Relaxed crystal structures

Bi2AlTe2BrCl4 (C2/c), relaxed in r2SCAN+D4:
{"group": "C2/c", "cell": {"a": 21.225, "b": 8.562, "c": 13.492, "beta": 99.1}, "sites": [["Bi", "8f", 0.0609, 0.1274, 0.1125], ["Bi", "8f", 0.0666, 0.3782, 0.6121], ["Al", "8f", 0.2336, 0.3754, 0.1755], ["Te", "8f", 0.0733, 0.3729, 0.9594], ["Te", "8f", 0.0796, 0.1234, 0.4653], ["Br", "4e", 0, 0.3747, 0.25], ["Br", "4e", 0, 0.8756, 0.25], ["Cl", "8f", 0.1665, 0.1302, 0.7664], ["Cl", "8f", 0.1693, 0.3848, 0.2826], ["Cl", "8f", 0.2091, 0.1625, 0.0925], ["Cl", "8f", 0.2154, 0.4192, 0.5832]]}

Bi3Ga2Te3Cl9 (P3m1), relaxed in r2SCAN+D4:
{"group": "P3m1", "cell": {"a": 8.277, "c": 9.585}, "sites": [["Bi", "3d", 0.4939, 0.5061, 0.2], ["Te", "3d", 0.1595, 0.8405, 0.0362], ["Cl", "1c", "2/3", "1/3", 0.0453], ["Cl", "3d", 0.8557, 0.1443, 0.4251], ["Ga", "1a", 0, 0, 0.5049], ["Cl", "1a", 0, 0, 0.7287], ["Cl", "1b", "1/3", "2/3", 0.3747], ["Ga", "1b", "1/3", "2/3", 0.7232], ["Cl", "3d", 0.4803, 0.5197, 0.7025]]}

Bi3GaTe3Cl6 (P31m), no spin, relaxed in r2SCAN+D4:
{"group": "P31m", "cell": {"a": 7.377, "c": 9.447}, "sites": [["Bi", "3c", 0.3441, 0, 0.2], ["Te", "3c", 0.667, 0, 0.0151], ["Cl", "2b", "1/3", "2/3", 0.3742], ["Cl", "1a", 0, 0, 0.3936], ["Ga", "1a", 0, 0, 0.6396], ["Cl", "3c", 0.284, 0, 0.6916]]}

Bi3Ga2Te3Br9 (Cm), relaxed in r2SCAN+D4:
{"group": "Cm", "cell": {"a": 7.377, "b": 12.73, "c": 13.268, "beta": 99.29}, "sites": [["Bi", "2a", 0.6563, 0, 0], ["Bi", "4b", 0.1702, 0.1708, 0.0016], ["Te", "2a", 0.2944, 0, 0.8671], ["Te", "4b", 0.794, 0.1681, 0.8673], ["Br", "4b", 0.0417, 0.3344, 0.1439], ["Br", "2a", 0.04, 0, 0.1614], ["Ga", "2a", 0.1403, 0, 0.3502], ["Br", "4b", 0.2848, 0.156, 0.3855], ["Br", "2a", 0.8315, 0, 0.3933], ["Ga", "2a", 0.8829, 0, 0.5857], ["Br", "2a", 0.5891, 0, 0.6235], ["Br", "4b", 0.0444, 0.1526, 0.6307]]}

Bi3Ga2Te3Br9 (C2/m), no spin, relaxed in r2SCAN+D4:
{"group": "C2/m", "cell": {"a": 7.417, "b": 12.819, "c": 26.49, "beta": 89.27}, "sites": [["Bi", "4i", 0.4885, 0, 0.1278], ["Bi", "8j", 0.9957, 0.1691, 0.1284], ["Te", "4i", 0.1613, 0, 0.0619], ["Te", "8j", 0.6644, 0.1669, 0.0619], ["Br", "8j", 0.8248, 0.3342, 0.1965], ["Br", "4i", 0.8206, 0, 0.1976], ["Ga", "4i", 0.8374, 0, 0.3085], ["Br", "8j", 0.9804, 0.155, 0.3116], ["Br", "4i", 0.5242, 0, 0.3143], ["Ga", "4i", 0.4996, 0, 0.422], ["Br", "4i", 0.1947, 0, 0.4296], ["Br", "8j", 0.6536, 0.1514, 0.4333]]}

Bi3Al2Te3Br9 (Cm), relaxed in r2SCAN+D4:
{"group": "Cm", "cell": {"a": 7.384, "b": 12.733, "c": 13.247, "beta": 99.01}, "sites": [["Bi", "2a", 0.6563, 0, 0], ["Bi", "4b", 0.1716, 0.1711, 0.0018], ["Te", "2a", 0.2968, 0, 0.8671], ["Te", "4b", 0.7963, 0.1683, 0.8675], ["Br", "4b", 0.0416, 0.3344, 0.1442], ["Br", "2a", 0.0395, 0, 0.165], ["Al", "2a", 0.14, 0, 0.3483], ["Br", "4b", 0.2851, 0.1532, 0.3859], ["Br", "2a", 0.8378, 0, 0.3967], ["Al", "2a", 0.8866, 0, 0.5854], ["Br", "2a", 0.5975, 0, 0.6247], ["Br", "4b", 0.0463, 0.1501, 0.6325]]}

Bi3Al2Te3I3Br6 (Cm), relaxed in r2SCAN+D4:
{"group": "Cm", "cell": {"a": 7.508, "b": 12.937, "c": 13.619, "beta": 98.81}, "sites": [["Bi", "2a", 0.6563, 0, 0], ["Bi", "4b", 0.1712, 0.1711, 0.0002], ["Te", "2a", 0.3015, 0, 0.8724], ["Te", "4b", 0.797, 0.168, 0.8728], ["I", "4b", 0.0435, 0.3333, 0.1578], ["I", "2a", 0.0448, 0, 0.1729], ["Al", "2a", 0.1479, 0, 0.3694], ["Br", "4b", 0.2903, 0.1509, 0.4056], ["Br", "2a", 0.8498, 0, 0.4144], ["Al", "2a", 0.8933, 0, 0.5991], ["Br", "2a", 0.6068, 0, 0.6337], ["Br", "4b", 0.0493, 0.1479, 0.6438]]}

Bi3Al2Te3I2Br7 (Cm), no spin, relaxed in r2SCAN+D4:
{"group": "Cm", "cell": {"a": 7.484, "b": 12.879, "c": 13.321, "beta": 99.34}, "sites": [["Bi", "2a", 0.6563, 0, 0], ["Bi", "4b", 0.17, 0.1705, 0.0004], ["Te", "2a", 0.3005, 0, 0.8685], ["Te", "4b", 0.7927, 0.1696, 0.8692], ["I", "4b", 0.0455, 0.3333, 0.1606], ["Br", "2a", 0.0427, 0, 0.1701], ["Al", "2a", 0.1342, 0, 0.3522], ["Br", "4b", 0.2777, 0.1506, 0.3958], ["Br", "2a", 0.837, 0, 0.4013], ["Al", "2a", 0.885, 0, 0.5898], ["Br", "2a", 0.5989, 0, 0.6268], ["Br", "4b", 0.0416, 0.1486, 0.6371]]}

Bi3Al2Te3I2Br7 (Cm), relaxed in r2SCAN+D4:
{"group": "Cm", "cell": {"a": 7.483, "b": 12.881, "c": 13.323, "beta": 99.34}, "sites": [["Bi", "2a", 0.6563, 0, 0], ["Bi", "4b", 0.17, 0.1705, 0.0003], ["Te", "2a", 0.3005, 0, 0.8685], ["Te", "4b", 0.7926, 0.1695, 0.8692], ["I", "4b", 0.0455, 0.3333, 0.1606], ["Br", "2a", 0.0427, 0, 0.1701], ["Al", "2a", 0.1342, 0, 0.3522], ["Br", "4b", 0.2777, 0.1506, 0.3958], ["Br", "2a", 0.837, 0, 0.4014], ["Al", "2a", 0.8849, 0, 0.5898], ["Br", "2a", 0.5988, 0, 0.6268], ["Br", "4b", 0.0416, 0.1485, 0.6371]]}

Bi3Al2Te3I2Br7 (Cm), relaxed in rev-vdW-DF2:
{"group": "Cm", "cell": {"a": 7.448, "b": 12.806, "c": 13.266, "beta": 99.56}, "sites": [["Bi", "2a", 0.6563, 0, 0], ["Bi", "4b", 0.1688, 0.1702, 0.0003], ["Te", "2a", 0.2977, 0, 0.8649], ["Te", "4b", 0.79, 0.1693, 0.8655], ["I", "4b", 0.0462, 0.3331, 0.1635], ["Br", "2a", 0.0445, 0, 0.17], ["Al", "2a", 0.1362, 0, 0.3543], ["Br", "4b", 0.2804, 0.153, 0.3993], ["Br", "2a", 0.8315, 0, 0.4], ["Al", "2a", 0.8802, 0, 0.5901], ["Br", "2a", 0.5913, 0, 0.6288], ["Br", "4b", 0.0392, 0.1509, 0.6376]]}

Bi3Al2Te3Br6Cl3 (Cm), no spin, relaxed in r2SCAN+D4:
{"group": "Cm", "cell": {"a": 7.385, "b": 12.747, "c": 13.014, "beta": 99.69}, "sites": [["Bi", "2a", 0.6563, 0, 0], ["Bi", "4b", 0.1709, 0.1711, 0.0012], ["Te", "2a", 0.2946, 0, 0.8645], ["Te", "4b", 0.7921, 0.1683, 0.8646], ["Br", "4b", 0.0434, 0.334, 0.1466], ["Br", "2a", 0.0451, 0, 0.1671], ["Al", "2a", 0.1401, 0, 0.355], ["Br", "4b", 0.2841, 0.153, 0.396], ["Br", "2a", 0.8339, 0, 0.3974], ["Al", "2a", 0.8813, 0, 0.5887], ["Cl", "2a", 0.6133, 0, 0.6252], ["Cl", "4b", 0.031, 0.1388, 0.6345]]}
